Relaxed structures from a DFT study of Ir on Ru's site at the prismatic ⟨a⟩ edge dislocation in Ru (P63/mmc)

They can include metastable forms and reference structures, such as a clean host or a free molecule. Learned potentials proposed many of the starting structures, and made any amorphous part.

The defect in the dipole's cell (IrRu647), relaxed in PBEsol with the first 424 atoms held:
648
Lattice="36.5623 0 0 1.2785 27.9945 0 0 0 8.4954" pbc="T T T"
Ru 33.139 1.44 0.001
Ru 16.396 1.511 0.001
Ru 13.59 1.647 0.001
Ru 35.95 1.571 0.001
Ru 2.203 1.706 0.001
Ru 5.069 1.844 0.001
Ru 10.767 1.772 0.001
Ru 7.897 1.909 0.001
Ru 20.654 3.629 0.001
Ru 28.887 3.576 0.001
Ru 17.89 3.741 0.001
Ru 31.65 3.666 0.001
Ru 34.426 3.784 0.001
Ru 0.657 3.914 0.001
Ru 15.121 3.865 0.001
Ru 12.313 3.998 0.001
Ru 3.474 4.056 0.001
Ru 9.509 4.143 0.001
Ru 6.395 4.243 0.001
Ru 22.066 5.915 0.001
Ru 24.777 5.869 0.001
Ru 27.488 5.876 0.001
Ru 30.207 5.932 0.001
Ru 19.352 6 0.001
Ru 32.933 6.026 0.001
Ru 16.627 6.112 0.001
Ru 35.669 6.143 0.001
Ru 13.882 6.231 0.001
Ru 1.887 6.271 0.001
Ru 4.671 6.44 0
Ru 8.126 6.424 0.002
Ru 11.076 6.373 0.001
Ru 23.445 8.224 0.001
Ru 26.122 8.202 0.002
Ru 28.802 8.229 0.001
Ru 20.774 8.295 0.001
Ru 31.477 8.304 0.001
Ru 18.115 8.397 0.001
Ru 34.137 8.417 0.001
Ru 15.479 8.521 0.001
Ru 36.764 8.554 0.001
Ru 2.775 8.739 0.001
Ru 12.884 8.674 0.001
Ru 5.314 8.927 0
Ru 10.343 8.872 0.001
Ru 7.816 8.973 0
Ru 24.787 10.545 0.002
Ru 27.44 10.544 0.001
Ru 22.142 10.601 0.001
Ru 30.089 10.6 0.002
Ru 19.509 10.702 0.001
Ru 32.725 10.705 0.001
Ru 16.89 10.828 0.001
Ru 35.343 10.842 0.001
Ru 1.378 11.002 0.001
Ru 14.286 10.968 0.001
Ru 11.699 11.111 0
Ru 3.963 11.15 0
Ru 9.12 11.232 0
Ru 6.54 11.268 0
Ru 18.256 13.143 0.001
Ru 33.964 13.14 0.001
Ru 15.657 13.281 0.001
Ru 36.562 13.297 0.001
Ru 2.6 13.446 0.001
Ru 13.059 13.422 0.001
Ru 10.453 13.534 0
Ru 5.211 13.555 0
Ru 7.834 13.588 0
Ru 17.01 15.596 0.001
Ru 35.2 15.591 0.001
Ru 1.245 15.732 0.001
Ru 14.404 15.726 0.001
Ru 3.868 15.844 0.001
Ru 11.784 15.834 0.001
Ru 6.508 15.903 0
Ru 9.151 15.898 0
Ru 15.769 18.034 0.001
Ru 36.43 18.025 0.001
Ru 2.503 18.141 0.001
Ru 13.133 18.141 0.001
Ru 5.159 18.216 0.001
Ru 7.822 18.243 0
Ru 10.483 18.217 0.001
Ru 1.092 20.422 0.001
Ru 14.523 20.439 0.001
Ru 3.776 20.514 0.001
Ru 11.845 20.524 0.001
Ru 6.469 20.566 0.001
Ru 9.158 20.57 0.001
Ru 2.343 22.786 0.001
Ru 13.249 22.813 0.001
Ru 5.077 22.868 0.001
Ru 7.804 22.904 0.001
Ru 10.526 22.884 0.001
Ru 37.432 25.022 0.001
Ru 3.651 25.136 0.001
Ru 14.694 25.067 0.001
Ru 6.417 25.216 0.001
Ru 9.171 25.229 0.001
Ru 11.925 25.176 0.001
Ru 35.924 27.229 0.001
Ru 16.175 27.292 0.001
Ru 2.173 27.36 0.001
Ru 13.38 27.418 0.001
Ru 4.981 27.483 0.001
Ru 10.567 27.534 0.001
Ru 7.786 27.562 0.001
Ru 14.957 0.839 2.125
Ru 34.579 0.771 2.125
Ru 0.827 0.902 2.125
Ru 3.659 1.037 2.125
Ru 12.157 0.965 2.125
Ru 6.496 1.134 2.125
Ru 9.307 1.102 2.125
Ru 19.245 2.928 2.125
Ru 30.288 2.863 2.125
Ru 16.472 3.05 2.125
Ru 33.07 2.978 2.125
Ru 35.86 3.106 2.125
Ru 2.108 3.243 2.125
Ru 13.678 3.187 2.125
Ru 10.872 3.315 2.124
Ru 4.968 3.399 2.125
Ru 7.934 3.515 2.124
Ru 23.413 5.112 2.125
Ru 26.134 5.093 2.125
Ru 28.861 5.13 2.125
Ru 20.689 5.183 2.125
Ru 31.595 5.213 2.125
Ru 17.957 5.288 2.125
Ru 34.339 5.323 2.125
Ru 0.541 5.446 2.125
Ru 15.217 5.404 2.125
Ru 12.43 5.527 2.125
Ru 3.346 5.568 2.125
Ru 6.318 5.638 2.125
Ru 9.603 5.611 2.124
Ru 24.779 7.427 2.125
Ru 27.469 7.432 2.125
Ru 22.092 7.472 2.125
Ru 30.161 7.484 2.125
Ru 19.414 7.556 2.125
Ru 32.845 7.577 2.125
Ru 16.748 7.666 2.125
Ru 35.508 7.695 2.125
Ru 1.57 7.84 2.125
Ru 14.112 7.795 2.125
Ru 4.108 8.04 2.125
Ru 6.596 8.019 2.122
Ru 11.534 7.96 2.124
Ru 9.025 8.075 2.125
Ru 23.453 9.779 2.125
Ru 26.115 9.755 2.125
Ru 28.778 9.782 2.125
Ru 20.803 9.855 2.125
Ru 31.433 9.858 2.125
Ru 18.169 9.961 2.125
Ru 34.069 9.974 2.125
Ru 15.552 10.085 2.125
Ru 36.681 10.11 2.125
Ru 12.957 10.219 2.124
Ru 2.706 10.267 2.124
Ru 5.28 10.43 2.124
Ru 10.38 10.374 2.124
Ru 7.823 10.495 2.124
Ru 19.533 12.269 2.125
Ru 32.691 12.267 2.125
Ru 16.926 12.399 2.125
Ru 35.298 12.409 2.125
Ru 14.328 12.541 2.125
Ru 1.331 12.571 2.125
Ru 3.927 12.704 2.124
Ru 11.735 12.678 2.124
Ru 6.529 12.803 2.124
Ru 9.135 12.777 2.124
Ru 15.679 14.852 2.125
Ru 36.534 14.86 2.125
Ru 2.579 14.997 2.124
Ru 13.073 14.981 2.124
Ru 5.198 15.096 2.124
Ru 7.83 15.126 2.124
Ru 10.457 15.081 2.124
Ru 1.212 17.295 2.125
Ru 14.427 17.294 2.125
Ru 3.847 17.399 2.124
Ru 11.796 17.395 2.124
Ru 6.497 17.454 2.124
Ru 9.149 17.451 2.124
Ru 36.362 19.583 2.125
Ru 2.46 19.695 2.125
Ru 13.163 19.7 2.124
Ru 5.136 19.769 2.124
Ru 7.815 19.795 2.124
Ru 10.493 19.772 2.124
Ru 1.005 21.973 2.125
Ru 14.585 21.995 2.125
Ru 3.73 22.066 2.125
Ru 6.45 22.121 2.124
Ru 9.16 22.127 2.124
Ru 11.872 22.081 2.124
Ru 2.289 24.333 2.125
Ru 5.052 24.422 2.124
Ru 10.537 24.442 2.125
Ru 13.284 24.367 2.125
Ru 7.796 24.463 2.124
Ru 14.748 26.611 2.125
Ru 37.363 26.559 2.125
Ru 3.606 26.682 2.125
Ru 11.949 26.733 2.125
Ru 6.4 26.777 2.125
Ru 9.174 26.795 2.124
Ru 33.139 1.44 4.249
Ru 16.396 1.511 4.249
Ru 13.59 1.647 4.249
Ru 35.95 1.571 4.249
Ru 2.203 1.706 4.249
Ru 5.069 1.844 4.248
Ru 10.767 1.772 4.249
Ru 7.897 1.909 4.248
Ru 20.654 3.629 4.249
Ru 28.887 3.576 4.249
Ru 17.89 3.741 4.249
Ru 31.65 3.666 4.249
Ru 34.426 3.784 4.249
Ru 0.657 3.914 4.249
Ru 15.121 3.864 4.249
Ru 12.313 3.998 4.249
Ru 3.474 4.056 4.248
Ru 9.509 4.143 4.249
Ru 6.395 4.243 4.249
Ru 22.066 5.915 4.249
Ru 24.777 5.869 4.249
Ru 27.488 5.876 4.249
Ru 30.207 5.932 4.249
Ru 19.352 6 4.249
Ru 32.933 6.026 4.249
Ru 16.627 6.112 4.249
Ru 35.669 6.143 4.249
Ru 13.882 6.231 4.248
Ru 1.887 6.271 4.248
Ru 4.671 6.439 4.248
Ru 8.126 6.424 4.25
Ru 11.076 6.373 4.249
Ru 23.445 8.224 4.249
Ru 26.122 8.202 4.249
Ru 28.802 8.229 4.249
Ru 20.774 8.295 4.249
Ru 31.477 8.304 4.249
Ru 18.115 8.397 4.249
Ru 34.137 8.417 4.249
Ru 15.479 8.521 4.249
Ru 36.764 8.554 4.249
Ru 2.775 8.739 4.248
Ru 12.884 8.674 4.248
Ru 5.314 8.927 4.248
Ru 10.343 8.872 4.249
Ru 7.816 8.973 4.247
Ru 24.787 10.545 4.249
Ru 27.44 10.544 4.249
Ru 22.142 10.601 4.249
Ru 30.089 10.6 4.249
Ru 19.509 10.702 4.249
Ru 32.725 10.705 4.249
Ru 16.89 10.828 4.249
Ru 35.343 10.842 4.249
Ru 1.378 11.002 4.248
Ru 14.286 10.968 4.249
Ru 11.699 11.111 4.248
Ru 3.963 11.15 4.248
Ru 9.12 11.232 4.248
Ru 6.54 11.268 4.248
Ru 18.256 13.143 4.249
Ru 33.964 13.14 4.249
Ru 15.657 13.281 4.249
Ru 36.562 13.297 4.249
Ru 2.6 13.446 4.248
Ru 13.059 13.422 4.248
Ru 10.453 13.534 4.248
Ru 5.211 13.555 4.248
Ru 7.834 13.588 4.248
Ru 17.01 15.596 4.249
Ru 35.2 15.591 4.249
Ru 1.245 15.732 4.248
Ru 14.404 15.726 4.248
Ru 3.868 15.844 4.248
Ru 11.784 15.834 4.248
Ru 6.508 15.903 4.248
Ru 9.151 15.898 4.248
Ru 15.769 18.034 4.249
Ru 36.43 18.025 4.249
Ru 2.503 18.141 4.248
Ru 13.133 18.141 4.248
Ru 5.159 18.216 4.248
Ru 7.822 18.243 4.248
Ru 10.483 18.217 4.248
Ru 1.092 20.422 4.249
Ru 14.523 20.439 4.248
Ru 3.776 20.514 4.248
Ru 11.845 20.524 4.248
Ru 6.469 20.566 4.248
Ru 9.158 20.57 4.248
Ru 2.343 22.786 4.249
Ru 13.249 22.813 4.248
Ru 5.077 22.868 4.248
Ru 7.804 22.904 4.248
Ru 10.526 22.884 4.248
Ru 37.432 25.022 4.249
Ru 3.651 25.136 4.249
Ru 14.694 25.067 4.249
Ru 6.417 25.216 4.248
Ru 9.171 25.229 4.248
Ru 11.925 25.176 4.248
Ru 35.924 27.229 4.249
Ru 16.175 27.292 4.249
Ru 2.173 27.36 4.249
Ru 13.38 27.418 4.249
Ru 4.981 27.483 4.249
Ru 10.567 27.534 4.248
Ru 7.786 27.562 4.248
Ru 14.957 0.839 6.372
Ru 34.579 0.771 6.373
Ru 0.827 0.902 6.372
Ru 3.659 1.037 6.372
Ru 12.157 0.965 6.373
Ru 6.496 1.134 6.372
Ru 9.307 1.102 6.372
Ru 19.245 2.928 6.373
Ru 30.288 2.863 6.373
Ru 16.472 3.05 6.373
Ru 33.07 2.978 6.373
Ru 35.86 3.106 6.372
Ru 2.108 3.243 6.372
Ru 13.678 3.187 6.373
Ru 10.872 3.315 6.372
Ru 4.968 3.399 6.372
Ru 7.934 3.515 6.372
Ru 23.413 5.112 6.373
Ru 26.134 5.093 6.373
Ru 28.861 5.13 6.373
Ru 20.689 5.183 6.373
Ru 31.595 5.213 6.373
Ru 17.957 5.288 6.373
Ru 34.339 5.323 6.372
Ru 0.541 5.446 6.372
Ru 15.217 5.404 6.373
Ru 12.43 5.527 6.373
Ru 3.346 5.568 6.373
Ru 6.318 5.638 6.373
Ru 9.602 5.611 6.372
Ru 24.779 7.427 6.373
Ru 27.469 7.432 6.373
Ru 22.092 7.472 6.373
Ru 30.161 7.484 6.373
Ru 19.414 7.556 6.373
Ru 32.845 7.577 6.372
Ru 16.748 7.666 6.373
Ru 35.508 7.695 6.373
Ru 1.57 7.84 6.373
Ru 14.112 7.795 6.372
Ru 4.108 8.04 6.372
Ru 6.596 8.019 6.37
Ru 11.534 7.96 6.372
Ru 9.025 8.075 6.372
Ru 23.453 9.779 6.373
Ru 26.115 9.755 6.373
Ru 28.778 9.782 6.373
Ru 20.803 9.855 6.373
Ru 31.433 9.858 6.373
Ru 18.169 9.961 6.373
Ru 34.069 9.974 6.373
Ru 15.552 10.085 6.372
Ru 36.681 10.11 6.372
Ru 12.957 10.219 6.372
Ru 2.706 10.267 6.372
Ru 5.28 10.43 6.371
Ru 10.38 10.374 6.372
Ru 7.823 10.495 6.371
Ru 19.533 12.269 6.373
Ru 32.691 12.267 6.373
Ru 16.926 12.399 6.372
Ru 35.298 12.409 6.372
Ru 14.328 12.541 6.372
Ru 1.331 12.571 6.372
Ru 3.927 12.704 6.372
Ru 11.735 12.678 6.372
Ru 6.529 12.803 6.371
Ru 9.135 12.777 6.371
Ru 15.679 14.852 6.372
Ru 36.534 14.86 6.372
Ru 2.579 14.997 6.372
Ru 13.073 14.981 6.372
Ru 5.198 15.096 6.371
Ru 7.83 15.126 6.372
Ru 10.457 15.081 6.371
Ru 1.212 17.295 6.372
Ru 14.427 17.294 6.372
Ru 3.847 17.399 6.372
Ru 11.796 17.395 6.372
Ru 6.497 17.454 6.372
Ru 9.149 17.451 6.372
Ru 36.362 19.583 6.372
Ru 2.46 19.695 6.372
Ru 13.163 19.7 6.372
Ru 5.136 19.769 6.372
Ru 7.815 19.795 6.372
Ru 10.493 19.772 6.372
Ru 1.005 21.973 6.372
Ru 14.585 21.995 6.372
Ru 3.73 22.066 6.372
Ru 6.45 22.121 6.372
Ru 9.16 22.127 6.372
Ru 11.872 22.081 6.372
Ru 2.289 24.333 6.372
Ru 5.052 24.422 6.372
Ru 10.537 24.442 6.372
Ru 13.284 24.367 6.372
Ru 7.796 24.463 6.372
Ru 14.748 26.611 6.372
Ru 37.363 26.559 6.372
Ru 3.606 26.682 6.372
Ru 11.949 26.733 6.372
Ru 6.4 26.777 6.372
Ru 9.174 26.795 6.372
Ru 24.765 1.202 0.001
Ru 27.541 1.221 0.001
Ru 21.989 1.263 0.001
Ru 30.334 1.316 0.002
Ru 19.189 1.385 0.002
Ru 26.142 3.534 0.001
Ru 23.401 3.554 0.001
Ru 23.479 12.915 0.002
Ru 26.106 12.871 0.002
Ru 28.739 12.902 0.002
Ru 20.863 13.015 0.002
Ru 31.357 13.002 0.002
Ru 24.801 15.218 0.002
Ru 27.407 15.194 0.001
Ru 22.201 15.317 0.001
Ru 30.01 15.294 0.001
Ru 32.605 15.428 0.001
Ru 19.609 15.453 0.001
Ru 26.114 17.501 0.003
Ru 23.556 17.62 0.003
Ru 28.656 17.569 0.003
Ru 31.231 17.732 0.002
Ru 20.979 17.775 0.002
Ru 18.385 17.91 0.001
Ru 33.817 17.889 0.001
Ru 22.4 20.033 0.004
Ru 27.34 19.975 0.008
Ru 29.829 19.958 0.002
Ru 19.824 20.199 0.002
Ru 32.367 20.159 0.001
Ru 17.189 20.329 0.001
Ru 34.992 20.304 0.001
Ru 24.335 22.391 0.006
Ru 30.595 22.43 0.002
Ru 21.508 22.468 0.002
Ru 18.722 22.591 0.001
Ru 33.398 22.553 0.001
Ru 15.981 22.707 0.001
Ru 36.162 22.677 0.001
Ru 26.007 24.486 0.007
Ru 28.971 24.599 0.001
Ru 23.064 24.683 0.002
Ru 20.26 24.809 0.001
Ru 31.833 24.756 0.001
Ru 17.467 24.945 0.001
Ru 34.642 24.893 0.001
Ru 24.632 26.894 0.001
Ru 27.443 26.863 0.002
Ru 21.782 27.031 0.001
Ru 30.28 26.961 0.001
Ru 33.113 27.097 0.001
Ru 18.981 27.156 0.001
Ru 26.153 0.436 2.125
Ru 23.371 0.463 2.125
Ru 28.958 0.515 2.125
Ru 20.559 0.579 2.125
Ru 31.766 0.639 2.125
Ru 17.763 0.704 2.125
Ru 22.014 2.821 2.125
Ru 24.768 2.768 2.125
Ru 27.522 2.782 2.125
Ru 24.786 12.099 2.125
Ru 27.43 12.095 2.125
Ru 22.152 12.162 2.125
Ru 30.069 12.155 2.125
Ru 26.103 14.409 2.126
Ru 28.726 14.443 2.126
Ru 23.483 14.461 2.125
Ru 20.877 14.573 2.125
Ru 31.336 14.553 2.125
Ru 18.279 14.713 2.125
Ru 33.936 14.702 2.125
Ru 27.396 16.729 2.126
Ru 24.816 16.763 2.126
Ru 29.973 16.848 2.126
Ru 22.238 16.884 2.125
Ru 19.65 17.027 2.125
Ru 32.559 16.997 2.125
Ru 17.047 17.167 2.125
Ru 35.156 17.157 2.125
Ru 26.119 19.022 2.126
Ru 23.594 19.124 2.125
Ru 28.623 19.072 2.126
Ru 21.052 19.32 2.125
Ru 31.163 19.259 2.125
Ru 33.735 19.445 2.125
Ru 18.457 19.473 2.125
Ru 15.822 19.598 2.125
Ru 22.862 21.623 2.125
Ru 25.812 21.572 2.123
Ru 29.268 21.558 2.125
Ru 32.053 21.728 2.125
Ru 20.055 21.765 2.125
Ru 17.311 21.883 2.125
Ru 34.832 21.856 2.125
Ru 27.551 23.751 2.125
Ru 24.427 23.855 2.125
Ru 30.465 23.944 2.126
Ru 21.624 23.997 2.125
Ru 18.817 24.13 2.125
Ru 33.283 24.085 2.125
Ru 36.075 24.215 2.125
Ru 16.048 24.254 2.125
Ru 26.042 26.087 2.125
Ru 23.171 26.225 2.125
Ru 28.87 26.153 2.125
Ru 20.349 26.348 2.125
Ru 31.737 26.293 2.125
Ru 34.552 26.428 2.125
Ru 17.543 26.484 2.125
Ru 24.765 1.202 4.249
Ru 27.541 1.221 4.249
Ru 21.989 1.263 4.249
Ru 30.334 1.317 4.249
Ru 19.189 1.385 4.249
Ru 26.142 3.534 4.249
Ru 23.401 3.554 4.249
Ru 23.479 12.915 4.249
Ru 26.106 12.871 4.249
Ru 28.739 12.902 4.249
Ru 20.863 13.015 4.249
Ru 31.357 13.002 4.249
Ru 24.801 15.218 4.25
Ru 27.407 15.194 4.25
Ru 22.201 15.317 4.249
Ru 30.01 15.294 4.25
Ru 32.605 15.428 4.249
Ru 19.609 15.453 4.249
Ru 26.114 17.501 4.248
Ru 23.556 17.62 4.248
Ru 28.656 17.569 4.249
Ru 31.231 17.732 4.25
Ru 20.979 17.775 4.249
Ru 18.385 17.91 4.249
Ru 33.817 17.889 4.249
Ru 22.4 20.033 4.247
Ru 27.34 19.975 4.247
Ru 29.829 19.958 4.248
Ru 19.824 20.199 4.248
Ru 32.367 20.159 4.248
Ru 17.189 20.329 4.249
Ru 34.992 20.304 4.249
Ru 24.336 22.39 4.245
Ru 30.596 22.43 4.248
Ru 21.508 22.469 4.248
Ru 18.722 22.591 4.249
Ru 33.398 22.553 4.249
Ru 15.981 22.707 4.249
Ru 36.162 22.677 4.249
Ru 26.008 24.486 4.245
Ru 28.97 24.598 4.248
Ru 23.064 24.683 4.248
Ru 20.26 24.809 4.249
Ru 31.833 24.756 4.249
Ru 17.467 24.944 4.249
Ru 34.642 24.893 4.249
Ru 24.632 26.894 4.249
Ru 27.443 26.863 4.248
Ru 21.782 27.031 4.249
Ru 30.279 26.961 4.25
Ru 33.113 27.097 4.249
Ru 18.981 27.156 4.249
Ru 24.908 19.924 4.25
Ru 27.622 22.356 4.254
Ru 26.153 0.436 6.373
Ru 23.371 0.463 6.373
Ru 28.959 0.517 6.373
Ru 20.558 0.58 6.373
Ru 31.766 0.639 6.373
Ru 17.763 0.704 6.373
Ru 22.015 2.821 6.373
Ru 24.768 2.768 6.373
Ru 27.522 2.782 6.373
Ru 24.786 12.099 6.373
Ru 27.43 12.095 6.373
Ru 22.152 12.162 6.373
Ru 30.069 12.155 6.373
Ru 26.103 14.408 6.373
Ru 28.726 14.442 6.373
Ru 23.483 14.46 6.373
Ru 20.877 14.572 6.373
Ru 31.336 14.553 6.373
Ru 18.279 14.714 6.373
Ru 33.936 14.702 6.373
Ru 27.395 16.729 6.374
Ru 24.816 16.763 6.373
Ru 29.972 16.849 6.373
Ru 22.238 16.885 6.373
Ru 19.65 17.027 6.373
Ru 32.559 16.997 6.373
Ru 17.047 17.167 6.373
Ru 35.156 17.157 6.373
Ru 26.123 19.015 6.373
Ru 23.589 19.117 6.372
Ru 28.623 19.071 6.373
Ru 21.051 19.32 6.373
Ru 31.162 19.261 6.373
Ru 33.735 19.445 6.373
Ru 18.457 19.473 6.373
Ru 15.822 19.598 6.372
Ru 22.862 21.62 6.372
Ir 25.815 21.586 6.375
Ru 29.286 21.555 6.373
Ru 32.052 21.73 6.373
Ru 20.061 21.765 6.373
Ru 17.31 21.882 6.373
Ru 34.833 21.856 6.373
Ru 27.55 23.762 6.373
Ru 24.424 23.864 6.372
Ru 30.465 23.944 6.373
Ru 21.626 23.998 6.372
Ru 18.818 24.13 6.372
Ru 33.283 24.086 6.373
Ru 36.075 24.215 6.373
Ru 16.049 24.254 6.373
Ru 26.044 26.088 6.373
Ru 23.172 26.224 6.372
Ru 28.867 26.151 6.373
Ru 20.349 26.348 6.372
Ru 31.737 26.293 6.373
Ru 34.552 26.428 6.373
Ru 17.543 26.484 6.372
Ru 24.909 19.924 8.494
Ru 27.623 22.356 8.491
